Relaxed structures from a DFT study of the reaction N-H* + HfI4 → N-HfI3* + HI (first ligand exchange) on β-Si3N4(0001) with 6.0 NH2 and 6.0 NH per nm²

They can include metastable forms and reference structures, such as a clean host or a free molecule. Learned potentials proposed many of the starting structures, and made any amorphous part.

A slab (H44HfI3N69Si45), relaxed in r2SCAN+rVV10 with the first 60 atoms held:
162
Lattice="13.1581 0 0 -6.5791 11.3953 0 0 0 27.5" pbc="T T F"
H 10.907 0.976 6
H 6.859 1.361 6
H 1.971 1.461 6
H 4.328 4.775 6
H 0.28 5.159 6
H 8.55 5.26 6
H -2.251 8.573 6
H 6.859 8.958 6
H 1.971 9.058 6
H 4.546 1.866 6.36
H -0.657 2.727 6.36
H 9.269 3.005 6.359
H -2.033 5.664 6.36
H 5.922 6.525 6.36
H 2.689 6.803 6.359
H 4.546 9.463 6.36
H -0.657 10.323 6.36
H -3.89 10.602 6.359
N 8.772 0 7.197
Si 10.487 0.212 7.197
Si 7.731 1.379 7.197
Si 1.52 2.207 7.197
N -0.203 2.392 7.197
N 4.609 2.426 7.197
N 8.752 2.779 7.197
N 2.193 3.798 7.197
Si 3.908 4.011 7.197
Si 1.152 5.177 7.197
Si 8.099 6.006 7.197
N -1.97 6.225 7.197
N 6.376 6.191 7.197
N 2.173 6.577 7.197
N -4.386 7.597 7.197
Si -2.672 7.809 7.197
Si 7.731 8.975 7.197
Si 1.52 9.804 7.197
N -0.203 9.989 7.197
N 4.609 10.023 7.197
N -4.406 10.375 7.197
N 4.386 0 8.649
N 10.985 1.02 8.649
N 1.97 1.372 8.649
N 6.783 1.406 8.649
Si 5.059 1.591 8.649
Si -1.152 2.42 8.649
Si 9.251 3.586 8.649
N -2.193 3.799 8.649
N 4.406 4.818 8.649
N 0.203 5.205 8.649
N 8.549 5.171 8.649
Si -1.52 5.389 8.649
Si 5.427 6.218 8.649
Si 2.672 7.384 8.649
N 4.386 7.597 8.649
N -2.173 8.617 8.649
N 1.97 8.969 8.649
N 6.782 9.003 8.649
Si 5.059 9.188 8.649
Si -1.152 10.017 8.649
Si -3.908 11.183 8.649
N 8.77 -0.001 10.112
Si 10.487 0.199 10.076
Si 7.737 1.391 10.1
Si 1.512 2.206 10.103
N -0.212 2.404 10.09
N 4.609 2.403 10.094
N 8.758 2.797 10.099
N 2.192 3.797 10.121
Si 3.912 3.993 10.1
Si 1.158 5.185 10.101
Si 8.089 6.012 10.101
N -1.961 6.217 10.094
N 6.362 6.189 10.098
N 2.18 6.588 10.093
N -4.387 7.603 10.127
Si -2.666 7.802 10.106
Si 7.732 8.987 10.101
Si 1.507 9.804 10.095
N -0.219 9.978 10.105
N 4.611 10.009 10.105
N -4.403 10.389 10.102
N 10.969 1.055 11.497
N 6.789 1.411 11.545
Si -1.154 2.435 11.546
N 1.986 8.975 11.544
N 6.774 8.994 11.549
N 1.953 1.372 11.556
Si 5.07 1.567 11.552
Si 9.251 3.617 11.552
N 4.4 4.794 11.553
N 0.218 5.23 11.557
N 8.548 5.194 11.556
Si -1.501 5.405 11.562
Si 5.409 6.195 11.552
Si 2.674 7.388 11.552
N -2.172 8.595 11.567
Si 5.053 9.19 11.59
Si -1.149 9.985 11.583
Si -3.922 11.19 11.575
N -2.188 3.817 11.655
N 4.384 7.59 11.652
N -2.193 11.37 11.674
Si 10.454 0.239 12.9
N -0.17 2.395 12.948
N 4.576 2.432 12.929
N 8.726 2.751 12.929
N 6.418 6.185 12.93
N -2.011 6.266 12.947
Si 7.7 1.385 13.019
Si 1.538 2.201 13.027
Si 3.895 3.989 13.011
Si 1.144 5.162 13.023
Si 8.11 5.999 13.03
N 2.188 6.527 12.954
Si -2.69 7.831 13.038
Si 7.702 8.939 12.993
Si 1.59 9.827 12.989
N -0.117 9.962 12.971
N 4.59 10.083 12.974
N -4.468 10.327 12.959
N 8.769 0.034 13.086
N 2.185 3.798 13.141
N 8.759 7.592 13.167
H 4.181 1.807 13.632
H -0.489 3.089 13.626
H 2.982 6.417 13.587
H 9.307 2.944 13.736
H -2.355 5.628 13.66
H -3.738 10.322 13.672
H -0.451 10.645 13.654
H 5.893 6.406 13.768
N 6.763 1.256 14.443
N 2.138 1.416 14.432
N 4.336 4.82 14.438
N 0.147 5.07 14.426
H 2.245 8.051 14.379
N -2.289 8.737 14.441
N 2.316 9.067 14.421
N 11.021 0.77 14.464
H 11.959 1.164 14.476
N 8.619 5.193 14.469
N 6.685 8.953 14.465
H -0.465 5.847 14.628
H -1.324 8.945 14.644
H 1.721 0.543 14.725
H 6.071 1.952 14.668
H 8.164 4.328 14.722
H 5.282 4.841 14.78
H 6.649 8.021 14.873
Hf 4.558 9.87 15.043
H 10.424 1.252 15.126
H 2.188 2.024 15.24
H 3.69 4.826 15.212
H 7.204 9.496 15.169
H 7.254 0.917 15.266
H 0.618 4.76 15.265
H 8.696 5.792 15.281
H -2.807 8.526 15.282
H 1.824 9.363 15.268
I 4.519 7.483 16.59
I 6.493 11.114 16.919
I 2.612 11.052 17.04

A slab (H44HfI3N69Si45), relaxed in r2SCAN+rVV10 with the first 60 atoms held:
162
Lattice="13.1581 0 0 -6.5791 11.3953 0 0 0 27.5" pbc="T T F"
H 10.907 0.976 6
H 6.859 1.361 6
H 1.971 1.461 6
H 4.328 4.775 6
H 0.28 5.159 6
H 8.55 5.26 6
H -2.251 8.573 6
H 6.859 8.958 6
H 1.971 9.058 6
H 4.546 1.866 6.36
H -0.657 2.727 6.36
H 9.268 3.005 6.359
H -2.033 5.664 6.36
H 5.922 6.525 6.36
H 2.69 6.803 6.359
H 4.546 9.463 6.36
H -0.657 10.323 6.36
H -3.89 10.602 6.359
N 8.772 0 7.197
Si 10.487 0.212 7.197
Si 7.731 1.378 7.197
Si 1.52 2.207 7.197
N -0.203 2.392 7.197
N 4.609 2.426 7.197
N 8.752 2.779 7.197
N 2.193 3.798 7.197
Si 3.908 4.011 7.197
Si 1.152 5.177 7.197
Si 8.099 6.006 7.197
N -1.97 6.225 7.197
N 6.376 6.19 7.197
N 2.173 6.577 7.197
N -4.386 7.597 7.197
Si -2.672 7.809 7.197
Si 7.731 8.975 7.197
Si 1.52 9.804 7.197
N -0.203 9.989 7.197
N 4.609 10.023 7.197
N -4.406 10.375 7.197
N 4.386 0 8.649
N 10.985 1.02 8.649
N 1.97 1.372 8.649
N 6.782 1.406 8.649
Si 5.059 1.591 8.649
Si -1.152 2.42 8.649
Si 9.251 3.586 8.649
N -2.193 3.798 8.649
N 4.406 4.818 8.649
N 0.203 5.205 8.649
N 8.549 5.171 8.649
Si -1.52 5.39 8.649
Si 5.427 6.218 8.649
Si 2.672 7.384 8.649
N 4.386 7.597 8.649
N -2.173 8.617 8.649
N 1.97 8.969 8.649
N 6.782 9.003 8.649
Si 5.059 9.188 8.649
Si -1.152 10.017 8.649
Si -3.908 11.183 8.649
N 8.773 0.003 10.112
Si 10.495 0.201 10.1
Si 7.737 1.39 10.095
Si 1.503 2.213 10.1
N -0.223 2.405 10.094
N 4.615 2.415 10.093
N 8.751 2.797 10.106
N 2.192 3.8 10.121
Si 3.911 4.001 10.102
Si 1.154 5.184 10.103
Si 8.09 6.005 10.106
N -1.959 6.217 10.102
N 6.364 6.187 10.094
N 2.188 6.578 10.09
N -4.38 7.595 10.126
Si -2.662 7.803 10.101
Si 7.74 8.98 10.102
Si 1.508 9.811 10.076
N -0.217 9.994 10.105
N 4.622 10.01 10.099
N -4.401 10.388 10.099
N 10.985 1.012 11.545
N 6.779 1.389 11.544
Si 2.685 7.379 11.546
N -2.178 8.63 11.549
N 2.009 8.965 11.497
N 1.952 1.391 11.554
Si 5.061 1.587 11.552
Si -1.178 2.423 11.553
Si 9.222 3.599 11.583
N 4.421 4.793 11.558
N 0.212 5.219 11.557
N 8.53 5.181 11.567
Si -1.506 5.4 11.576
Si 5.431 6.194 11.562
N 6.803 8.99 11.555
Si 5.086 9.172 11.552
Si -1.147 10.021 11.591
Si -3.919 11.21 11.553
N 4.38 0.005 11.653
N 10.943 3.812 11.675
N 4.399 7.583 11.655
N -0.182 2.418 12.93
N 6.432 6.205 12.947
N 2.159 6.547 12.948
Si 1.559 9.819 12.9
N 4.599 10.06 12.929
N -4.436 10.343 12.931
Si 10.507 0.236 13.019
Si 7.716 1.306 12.989
Si 1.506 2.23 13.012
N 4.559 2.438 12.955
N 8.686 2.718 12.971
Si 3.899 4.025 13.024
Si 1.137 5.164 13.028
Si 8.128 6.011 13.037
N -1.979 6.305 12.961
Si -2.689 7.854 12.993
Si 7.718 8.969 13.03
N -0.142 9.975 12.974
N 2.197 3.805 13.142
N 2.225 11.381 13.086
N -4.384 7.611 13.166
H 4.072 1.804 13.59
H -0.527 3.071 13.633
H 2.919 6.478 13.626
H 9.444 2.667 13.655
H -2.347 5.675 13.674
H 6.051 6.823 13.658
H 4.487 9.464 13.739
H -4.006 10.708 13.772
N 6.697 1.057 14.422
N 10.864 1.111 14.444
N 1.998 1.43 14.441
H 5.854 1.628 14.387
N 4.32 4.934 14.426
N 0.158 5.038 14.433
N 8.71 5.212 14.442
H 1.605 8.052 14.474
N -2.175 8.736 14.463
N 6.767 8.929 14.47
N 1.734 9.061 14.463
H 8.405 4.273 14.648
H 5.3 5.078 14.62
H 11.812 1.364 14.67
H -0.388 5.836 14.727
H 6.252 9.757 14.735
H 1.524 0.614 14.792
H -2.964 9.254 14.846
Hf -0.31 10.108 15.043
H 2.451 9.335 15.125
H 2.349 1.98 15.21
H 0.659 4.687 15.24
H -1.992 8.022 15.182
H 10.325 0.854 15.267
H 7.204 1.331 15.269
H 3.822 4.679 15.268
H 8.792 5.767 15.281
H 7.238 8.542 15.276
I -2.349 11.349 16.591
I -0.209 7.81 16.915
I 1.69 11.196 17.041

A slab (H44HfI3N69Si45), relaxed in r2SCAN+rVV10 with the first 60 atoms held:
162
Lattice="13.1581 0 0 -6.5791 11.3953 0 0 0 27.5" pbc="T T F"
H 10.907 0.976 6
H 6.859 1.361 6
H 1.971 1.461 6
H 4.328 4.775 6
H 0.28 5.159 6
H 8.55 5.26 6
H -2.251 8.573 6
H 6.859 8.958 6
H 1.971 9.058 6
H 4.546 1.866 6.36
H -0.657 2.727 6.36
H 9.268 3.005 6.359
H -2.033 5.664 6.36
H 5.922 6.525 6.36
H 2.69 6.803 6.359
H 4.546 9.463 6.36
H -0.657 10.323 6.36
H -3.89 10.602 6.359
N 8.772 0 7.197
Si 10.487 0.212 7.197
Si 7.731 1.378 7.197
Si 1.52 2.207 7.197
N -0.203 2.392 7.197
N 4.609 2.426 7.197
N 8.752 2.779 7.197
N 2.193 3.798 7.197
Si 3.908 4.011 7.197
Si 1.152 5.177 7.197
Si 8.099 6.006 7.197
N -1.97 6.225 7.197
N 6.376 6.19 7.197
N 2.173 6.577 7.197
N -4.386 7.597 7.197
Si -2.672 7.809 7.197
Si 7.731 8.975 7.197
Si 1.52 9.804 7.197
N -0.203 9.989 7.197
N 4.609 10.023 7.197
N -4.406 10.375 7.197
N 4.386 0 8.649
N 10.985 1.02 8.649
N 1.97 1.372 8.649
N 6.782 1.406 8.649
Si 5.059 1.591 8.649
Si -1.152 2.42 8.649
Si 9.251 3.586 8.649
N -2.193 3.798 8.649
N 4.406 4.818 8.649
N 0.203 5.205 8.649
N 8.549 5.171 8.649
Si -1.52 5.39 8.649
Si 5.427 6.218 8.649
Si 2.672 7.384 8.649
N 4.386 7.597 8.649
N -2.173 8.617 8.649
N 1.97 8.969 8.649
N 6.782 9.003 8.649
Si 5.059 9.188 8.649
Si -1.152 10.017 8.649
Si -3.908 11.183 8.649
Si 10.488 0.196 10.104
Si 7.734 1.387 10.103
Si 1.504 2.213 10.107
N -0.224 2.386 10.104
N 4.614 2.417 10.09
N 8.753 2.789 10.09
N 2.19 3.804 10.137
Si 3.916 4.003 10.107
Si 1.162 5.196 10.102
Si 8.086 6.001 10.105
N -1.963 6.204 10.093
N 6.365 6.187 10.091
N 2.185 6.593 10.087
N -4.379 7.594 10.132
Si -2.662 7.791 10.098
Si 7.744 8.984 10.104
Si 1.503 9.804 10.106
N -0.223 9.992 10.089
N 4.63 10.012 10.101
N -4.401 10.395 10.103
N 2.19 11.392 10.124
Si -1.513 5.348 11.535
Si 2.699 7.418 11.53
Si -1.182 10.029 11.535
N 4.368 0.017 11.63
N 10.972 0.979 11.571
N 1.94 1.402 11.575
N 6.791 1.414 11.554
Si 5.073 1.601 11.555
Si -1.18 2.379 11.56
Si 9.229 3.588 11.557
N 10.955 3.771 11.634
N 4.418 4.796 11.559
N 0.214 5.243 11.567
N 8.531 5.171 11.559
Si 5.423 6.201 11.555
N 4.414 7.607 11.622
N -2.141 8.582 11.562
N 1.933 8.967 11.562
N 6.826 9.007 11.571
Si 5.107 9.184 11.556
Si -3.926 11.223 11.559
N -0.174 2.413 12.946
N 4.538 2.469 12.924
N 8.746 2.691 12.928
N -2.067 6.164 12.925
N 6.439 6.227 12.927
N 2.286 6.491 12.872
N 4.589 10.042 12.943
N -0.213 10.076 12.922
N -4.402 10.331 12.939
Si 10.449 0.194 13.038
Si 7.716 1.33 13.029
Si 1.522 2.233 13.048
Si 3.89 4.047 13.042
Si 1.184 5.23 13.003
Si 8.124 6.001 13.036
Si -2.639 7.766 12.997
Si 7.754 8.951 13.041
Si 1.461 9.76 13.045
N 2.166 3.829 13.222
N -4.341 7.593 13.2
N 2.171 11.34 13.181
H -2.618 5.546 13.53
H 9.469 2.702 13.643
H 2.954 6.55 13.633
H -0.482 10.835 13.553
H 4.223 1.837 13.655
H -0.642 2.842 13.735
H 6.049 6.809 13.663
H 4.459 9.422 13.733
H -3.85 10.574 13.752
H -0.78 5.52 14.278
N 6.713 1.267 14.418
N 4.364 4.903 14.445
N 8.672 5.163 14.419
N 1.576 8.78 14.45
H -1.74 9.45 14.426
N 10.883 1.07 14.461
N 2.043 1.404 14.471
N 0.219 5.616 14.457
N -1.879 8.446 14.47
N 6.788 8.905 14.469
H 6.097 2.03 14.648
H 8.366 4.226 14.621
H 1.577 0.551 14.739
H 11.857 1.145 14.715
H 5.336 5.043 14.667
H 6.243 9.715 14.721
H 2.498 8.625 14.848
H 7.053 0.788 15.242
H 0.445 5.018 15.249
H 8.966 5.664 15.248
H 10.319 0.863 15.274
H 2.188 1.995 15.278
H 3.782 4.869 15.269
H -2.5 8.26 15.261
H 7.234 8.504 15.283
Hf 0.178 7.784 15.555
I -1.894 6.181 17.02
I 2.196 6.68 17.149
I -0.404 9.982 17.192
